Relaxed surfaces of In2O3 (R-3c)

Miller indices refer to the conventional cell with roughly a = 5.5 Å, c = 14.5 Å. A slab's termination, or an adsorbate's site, needn't be the most stable one. Unless it was free, the lattice is the bulk crystal's, which may come from another functional.

A (21-34) slab (28 In and 42 O atoms), relaxed in r2SCAN:
70
Lattice="5.8027 0 0 -0.575 13.602 0 0 0 26.6072" pbc="T T F"
O 3.968 13.3 7.209
O 4.61 9.883 7.484
O 2.756 6.824 8.265
In 4.056 11.625 8.313
In 4.265 8.149 8.366
In 4.829 1.226 8.476
O 5.484 6.443 8.539
In 3.948 5.034 8.695
O 2.026 4.239 8.798
O 1.01 1.018 9.162
O 4.901 3.18 9.199
In 1.366 6.108 9.711
O 3.854 0.042 9.907
O 2.52 11.005 9.916
O -0.274 11.499 9.897
In 1.282 12.954 10.024
In 1.206 2.899 10.108
In 0.879 9.693 10.315
O 4.655 8.832 10.4
O 3.522 5.589 10.8
O 1.682 7.887 10.966
O 0.574 4.754 11.288
O 2.782 2.483 11.544
In 4.052 10.715 11.474
In 4.377 3.88 11.648
O 5.678 2.102 11.818
In 3.742 7.438 11.776
In 4.102 0.692 11.86
O 1.441 13.367 12.088
O 0.347 10.212 12.351
O 4.295 12.463 12.647
O 3.197 9.351 12.879
In 1.484 1.687 13.147
O 5.37 7.048 13.144
In 0.889 5.26 13.333
In 1.15 8.452 13.275
O 2.472 6.664 13.463
In 0.555 12.026 13.46
O 4.645 4.362 13.728
O 3.546 1.25 13.96
O 1.692 3.5 14.256
O 0.598 0.345 14.52
In 3.739 13.021 14.747
In 4.1 6.275 14.832
O 2.164 11.611 14.789
In 3.465 9.833 14.96
In 3.79 2.997 15.133
O 5.06 11.229 15.063
O 1.465 8.959 15.32
O 0.357 5.826 15.641
O 4.319 8.124 15.807
O 3.186 4.88 16.207
In 1.16 4.019 16.292
In 0.833 10.813 16.5
In 0.757 0.758 16.583
O 4.563 0.068 16.7
O 2.312 2.213 16.71
O 5.321 2.707 16.691
In 0.673 7.605 16.897
O 2.941 10.532 17.408
O 1.029 12.694 17.445
O 0.013 9.474 17.809
In 3.893 8.679 17.912
O 2.358 7.269 18.068
In 3.012 12.486 18.131
In 3.577 5.563 18.242
In 3.786 2.088 18.294
O 5.085 6.888 18.342
O 3.231 3.829 19.123
O 3.873 0.413 19.399

A (22-43) slab (32 In and 48 O atoms), relaxed in r2SCAN:
80
Lattice="9.5396 0 0 1.5899 10.0906 0 0 0 25.1059" pbc="T T F"
O 8.356 0.33 7.371
O 1.827 1.523 7.477
O 4.688 1.389 7.587
In 4.744 9.96 7.898
In 10.741 8.479 7.966
In 6.334 0.134 8.132
O 6.371 8.76 8.116
O 1.623 6.412 8.38
In 9.545 1.755 8.459
O 3.161 8.734 8.56
In 3.227 2.625 8.661
O 7.81 5.777 8.757
O 5.085 5.987 8.785
O 8.924 8.366 8.847
In 6.38 4.36 9.295
In 9.682 5.271 9.308
O 8.091 3.027 9.388
O 1.378 3.462 9.46
In 3.349 6.67 9.647
In 6.57 7.345 9.64
O 3.094 0.801 9.93
O 4.741 3.218 9.953
O 9.365 0.55 10.197
O 6.511 0.6 10.215
In 3.19 9.611 10.736
In 9.455 8.968 10.772
O 4.67 7.98 10.893
O 1.768 7.933 10.99
In 4.763 1.268 11.164
O 6.355 5.299 11.248
In 7.94 1.922 11.25
O 3.01 5.316 11.298
O 9.7 5.306 11.432
O 7.789 7.831 11.399
In 1.636 3.611 11.626
In 4.709 4.315 12.091
O 3.354 2.548 12.312
O 6.19 2.554 12.287
O 9.591 2.442 12.47
In 7.896 5.949 12.492
In 1.644 6.557 12.614
O 9.488 10.063 12.636
O 3.349 9.951 12.819
O 6.185 9.958 12.794
In 4.831 8.191 13.015
In 7.904 8.894 13.48
O 1.751 4.674 13.707
O 9.379 7.2 13.674
O 6.53 7.19 13.808
In 9.549 0.493 13.856
In 3.187 1.147 13.942
O 3.185 7.206 13.858
O 7.772 4.572 14.116
O 4.87 4.526 14.213
In 9.625 3.538 14.334
In 6.35 2.895 14.37
O 1.438 1.814 14.891
O 8.124 1.865 14.909
O 4.855 1.614 15.175
O 4.799 9.287 15.153
In 2.97 5.161 15.466
In 6.191 5.836 15.459
O 8.162 9.044 15.646
O 10.988 9.478 15.718
In 9.397 7.235 15.798
In 3.16 8.146 15.811
O 10.155 4.14 16.259
O 4.455 6.519 16.321
O 1.73 6.728 16.349
In 6.312 9.881 16.445
O 6.379 3.771 16.546
In 7.944 0.66 16.647
O 7.916 6.094 16.726
In 1.615 2.281 16.974
O 3.169 3.746 16.99
In 8.338 4.027 17.14
In 4.796 2.546 17.208
O 3.261 1.026 17.519
O 6.123 0.892 17.629
O 9.133 2.085 17.735

A (21-37) slab (32 In and 48 O atoms), relaxed in r2SCAN:
80
Lattice="9.7129 0 0 1.2181 9.6362 0 0 0 25.237" pbc="T T F"
O 9.643 5.56 7.166
O 5.554 5.104 7.512
O 6.944 7.475 7.47
O 7.61 3.274 7.593
In 7.7 5.456 7.652
In 4.907 6.98 7.785
In 5.551 3.002 7.993
O 5.712 0.979 8.38
O 3.529 3.274 8.532
In 8.051 8.894 8.497
O 0.878 0.953 8.676
In 8.996 2.325 8.748
O 4.295 8.65 8.668
O 2.794 6.352 8.879
In 0.728 5.698 9.009
O 9.88 7.979 9.184
In 2.217 8.567 9.241
O 0.664 3.623 9.654
In 2.31 2.106 9.768
O 8.15 5.727 9.792
In 3.927 4.828 9.949
O 7.904 1.157 10.064
O 5.741 3.455 10.137
O 7.227 8.699 10.452
In 5.792 1.346 10.595
In 5.146 8.365 10.651
O 3.702 0.91 10.864
O 5.22 6.225 10.909
In 6.983 4.727 11.243
In 8.756 7.382 11.168
O 3.003 8.44 11.205
O 0.792 6.018 11.282
O 2.868 3.758 11.377
O 0.99 1.701 11.709
In 0.72 3.931 11.861
In 8.675 1.163 12.013
O 8.385 3.387 12.171
O 9.954 8.697 12.375
In 2.387 0.447 12.643
O 6.492 1.305 12.615
O 7.562 6.362 12.622
In 1.954 7.22 12.594
O 5.318 8.607 12.862
O 5.669 4.28 13.066
In 5.379 6.505 13.223
In 3.621 3.736 13.376
O 3.351 5.966 13.528
O 1.473 3.91 13.86
O 3.549 1.649 13.955
In 7.071 2.94 13.994
O 2.556 8.863 14.031
In 5.298 0.285 14.069
O 8.834 1.443 14.328
O 10.352 6.758 14.372
In 8.262 6.322 14.642
In 10.126 8.938 14.586
O 8.045 8.604 14.785
O 8.313 4.213 15.1
O 6.15 6.51 15.173
In 0.414 2.84 15.288
O 5.904 1.94 15.445
In 2.032 5.561 15.469
O 3.677 4.044 15.583
In 3.343 8.737 15.996
O 5.392 9.324 16.053
In 3.613 1.969 16.228
O 1.547 1.316 16.358
In 5.058 5.342 16.489
O 3.463 6.714 16.561
O 1.264 8.653 16.569
O 0.812 4.393 16.705
In 7.221 8.41 16.74
O 8.342 6.688 16.857
In 8.503 4.666 17.244
In 9.147 0.687 17.452
In 6.354 2.212 17.585
O 6.444 4.393 17.644
O 8.5 2.564 17.725
O 7.11 0.192 17.767
O 4.411 2.107 18.071

A (10-17) slab (24 In and 36 O atoms), relaxed in r2SCAN:
60
Lattice="5.5077 0 0 -2.7538 12.1419 0 0 0 26.7339" pbc="T T F"
O 1.682 3.817 7.379
O -0.874 5.442 7.693
In 2.695 5.226 8.412
In -0.056 7.119 8.416
In 0.041 3.603 8.516
O 1.955 7.21 8.453
O 0.645 1.492 8.759
O -1.009 8.761 9.064
O 3.675 3.411 9.481
In 2.541 1.69 9.628
O 1.914 10.113 9.641
In 2.763 11.927 9.757
O 1.112 4.804 10.066
In 2.783 8.162 10.238
O -0.743 11.812 10.364
O 3.692 6.173 10.506
In 0.043 9.829 10.533
O 4.292 0.98 10.98
O 0.893 7.91 11.312
In 2.786 4.305 11.413
In 0.039 5.959 11.523
O 1.903 2.31 11.58
O -1.632 9.217 11.894
In 2.732 0.336 12.441
In -0.049 2.114 12.385
O -0.836 4.073 12.361
O 0.817 10.53 12.53
O 1.66 5.329 12.906
O 0.762 0.144 13.201
In -0.01 8.643 13.364
In 2.764 10.295 13.37
O -0.762 6.651 13.533
O 3.848 1.466 13.828
O 1.937 8.407 14.204
In 0.049 4.681 14.349
In 2.775 6.46 14.292
O 0.836 2.722 14.373
O -1.122 9.72 14.84
In -0.039 0.836 15.211
O 3.605 4.485 15.154
In 2.722 2.49 15.321
O 1.861 11.028 15.422
O 1.216 5.815 15.753
O 1.816 0.622 16.228
In 2.711 9.108 16.2
O 3.497 7.125 16.37
In -0.03 10.775 16.496
O 4.396 1.991 16.667
In -0.009 7.011 16.977
In 2.966 5.106 17.106
O 0.839 8.825 17.093
O 1.832 3.384 17.253
O -1.745 10.176 17.67
O -0.645 5.303 17.975
In -0.041 3.192 18.218
In 2.813 1.569 18.322
O 0.799 11.728 18.28
In 2.81 11.819 18.318
O 0.874 1.353 19.041
O 3.826 2.978 19.355
